Relaxed structures: F-43m GaP(110) on Fm-3m PbSe(110)

4 cells of GaP(110) on 3 of PbSe(110), with [1-10] along [1-1-2]; the film is strained by −2.1% and −2.1% in the plane and +1.3% along its normal. The learned potential PET-MAD placed the film on the substrate, for up to three pairs of terminations. DFT then relaxed up to 6 Å on each side of the interface, with the rest of the substrate held and the rest of the film rigid, and the same atoms of each slab alone.

The interface (40 Ga, 40 P, 33 Pb and 33 Se atoms), relaxed in r2SCAN+rVV10:
146
Lattice="4.3452 6.145 0 -8.6904 6.145 0 0 0 56" pbc="T T F"
Pb 0.002 0.197 7.02
Se -0.003 2.987 6.982
Pb -4.344 6.342 7.02
Pb 0.002 6.342 7.02
Se -4.348 9.132 6.982
Se -0.003 9.132 6.982
Pb -2.175 3.083 8.925
Pb 2.17 3.083 8.925
Se -6.516 6.138 8.95
Se -2.171 6.138 8.95
Se 2.174 6.138 8.95
Pb -2.175 9.228 8.925
Pb 0.001 0.026 11.333
Se 0.002 3.039 11.334
Pb -4.344 6.171 11.333
Pb 0.001 6.171 11.333
Se -4.343 9.184 11.334
Se 0.002 9.185 11.334
Pb -2.173 3.072 13.415
Pb 2.173 3.073 13.415
Se -6.518 6.145 13.415
Se -2.173 6.145 13.415
Se 2.173 6.145 13.415
Pb -2.173 9.217 13.415
Pb 0 0 15.588
Se -4.345 3.072 15.588
Se 0 3.072 15.588
Pb -4.345 6.145 15.588
Pb 0 6.145 15.588
Se -4.345 9.217 15.588
Pb -2.173 3.072 17.761
Pb 2.173 3.073 17.761
Se -6.518 6.145 17.761
Se -2.173 6.145 17.761
Se 2.173 6.145 17.761
Pb -2.173 9.217 17.761
Pb 0 0 19.933
Se -4.345 3.072 19.933
Se 0 3.072 19.933
Pb -4.345 6.145 19.933
Pb 0 6.145 19.933
Se -4.345 9.217 19.933
Pb -2.173 3.072 22.106
Pb 2.173 3.073 22.106
Se -6.518 6.145 22.106
Se -2.173 6.145 22.106
Se 2.173 6.145 22.106
Pb -2.173 9.217 22.106
Se -0.026 3.035 24.178
Pb -8.632 6.136 24.174
Se -4.232 9.215 24.243
Pb -0.053 6.141 24.288
Pb -4.263 6.236 24.305
Se -0.208 9.206 24.318
Pb -2.187 3.148 26.378
Se -2.111 6.136 26.371
Pb 2.186 3.118 26.533
Se -6.54 6.057 26.633
Pb -1.99 9.18 26.585
Se 2.116 6.117 26.757
Se -0.071 3.094 28.121
Pb -0.003 0.315 28.532
Pb -4.375 6.571 28.661
Se -4.028 2.923 28.794
Pb 0.112 6.181 28.86
Se -5.345 9.147 29.217
P -0.322 2.588 31.145
P -2.461 8.572 31.058
Ga 1.927 3.257 31.238
P -4.659 5.534 31.245
P 1.857 5.603 31.156
Ga -0.289 9.352 31.231
Ga -0.455 0.392 31.694
Ga -2.599 6.422 31.752
Ga -3.423 9.249 33.12
P -3.466 2.463 33.165
Ga -1.233 3.113 33.231
Ga -5.654 6.306 33.227
Ga 0.897 6.293 33.188
P -5.658 8.619 33.181
P -3.466 11.595 33.226
P -1.261 5.445 33.314
P -2.388 8.59 35.148
Ga -0.181 9.328 35.144
P -0.191 2.409 35.199
Ga 1.998 3.191 35.161
P -4.569 5.512 35.163
P 1.952 5.515 35.155
Ga 4.157 6.232 35.189
Ga -2.374 6.273 35.213
Ga -1.269 3.181 37.121
P -1.29 5.5 37.121
Ga -5.614 6.254 37.121
Ga 0.903 6.254 37.121
P -5.635 8.573 37.121
P 0.883 8.573 37.121
Ga -3.442 9.326 37.121
P -3.463 11.645 37.121
P -0.204 2.428 39.067
Ga 1.99 3.181 39.067
P -4.549 5.5 39.067
P 1.969 5.5 39.067
Ga -2.356 6.254 39.067
Ga 4.162 6.254 39.067
P -2.376 8.573 39.067
Ga -0.183 9.326 39.067
Ga -1.269 3.181 41.014
P -1.29 5.5 41.014
Ga -5.614 6.254 41.014
Ga 0.903 6.254 41.014
P -5.635 8.573 41.014
P 0.883 8.573 41.014
Ga -3.442 9.326 41.014
P -3.463 11.645 41.014
P -0.204 2.428 42.96
Ga 1.99 3.181 42.96
P -4.549 5.5 42.96
P 1.969 5.5 42.96
Ga -2.356 6.254 42.96
Ga 4.162 6.254 42.96
P -2.376 8.573 42.96
Ga -0.183 9.326 42.96
Ga -1.284 3.193 44.876
P -1.311 5.516 44.922
Ga -5.629 6.266 44.876
Ga 0.889 6.266 44.876
P -5.656 8.588 44.922
P 0.862 8.588 44.922
Ga -3.456 9.339 44.876
P -3.483 11.661 44.922
P -0.205 2.432 46.82
P -4.55 5.505 46.82
P 1.967 5.505 46.82
P -2.378 8.577 46.82
Ga 1.994 3.183 46.927
Ga -2.352 6.255 46.927
Ga 4.166 6.255 46.927
Ga -0.179 9.328 46.927
Ga -1.583 3.404 48.4
Ga -5.928 6.476 48.4
Ga 0.59 6.476 48.4
Ga -3.756 9.549 48.4
P -1.435 5.604 49.021
P -5.781 8.677 49.021
P 0.737 8.677 49.021
P -3.608 11.749 49.021

The strained slab of F-43m GaP(110) alone (40 Ga and 40 P atoms), relaxed in r2SCAN+rVV10:
80
Lattice="4.3452 6.145 0 -8.6904 6.145 0 0 0 32" pbc="T T F"
P -0.362 2.537 7.02
P -4.707 5.609 7.02
P 1.811 5.609 7.02
P -2.535 8.682 7.02
Ga 1.662 3.409 7.639
Ga -2.683 6.482 7.639
Ga 3.835 6.482 7.64
Ga -0.51 9.554 7.64
Ga -1.278 3.187 9.113
Ga -5.623 6.259 9.113
Ga 0.895 6.259 9.113
Ga -3.45 9.332 9.113
P -1.304 5.509 9.217
P -5.649 8.582 9.217
P 0.869 8.582 9.217
P -3.477 11.654 9.217
P -0.234 2.446 11.117
P -4.579 5.519 11.117
P 1.939 5.519 11.117
P -2.407 8.591 11.117
Ga 1.966 3.197 11.162
Ga -2.379 6.269 11.162
Ga 4.138 6.269 11.162
Ga -0.207 9.342 11.162
Ga -1.28 3.185 13.079
P -1.301 5.504 13.079
Ga -5.625 6.258 13.079
Ga 0.892 6.258 13.079
P -5.646 8.577 13.079
P 0.872 8.577 13.079
Ga -3.453 9.33 13.079
P -3.474 11.649 13.079
P -0.215 2.432 15.026
Ga 1.979 3.185 15.026
P -4.56 5.504 15.026
P 1.958 5.504 15.026
Ga -2.367 6.258 15.026
Ga 4.151 6.258 15.026
P -2.387 8.577 15.026
Ga -0.194 9.33 15.026
Ga -1.28 3.185 16.972
P -1.301 5.504 16.972
Ga -5.625 6.258 16.972
Ga 0.892 6.258 16.972
P -5.646 8.577 16.972
P 0.872 8.577 16.972
Ga -3.453 9.33 16.972
P -3.474 11.649 16.972
P -0.215 2.432 18.918
Ga 1.979 3.185 18.918
P -4.56 5.504 18.918
P 1.958 5.504 18.918
Ga -2.367 6.258 18.918
Ga 4.151 6.258 18.918
P -2.387 8.577 18.918
Ga -0.194 9.33 18.918
Ga -1.295 3.198 20.834
Ga -5.64 6.27 20.834
Ga 0.878 6.27 20.834
Ga -3.467 9.343 20.834
P -1.322 5.52 20.88
P -5.667 8.592 20.88
P 0.851 8.592 20.88
P -3.494 11.665 20.88
P -0.216 2.436 22.778
P -4.561 5.509 22.778
P 1.956 5.509 22.778
P -2.389 8.581 22.778
Ga 1.983 3.187 22.886
Ga -2.363 6.259 22.886
Ga 4.155 6.259 22.886
Ga -0.19 9.332 22.886
Ga -1.594 3.408 24.358
Ga -5.939 6.481 24.358
Ga 0.578 6.481 24.358
Ga -3.767 9.553 24.358
P -1.446 5.608 24.98
P -5.792 8.681 24.98
P 0.726 8.681 24.98
P -3.619 11.753 24.98
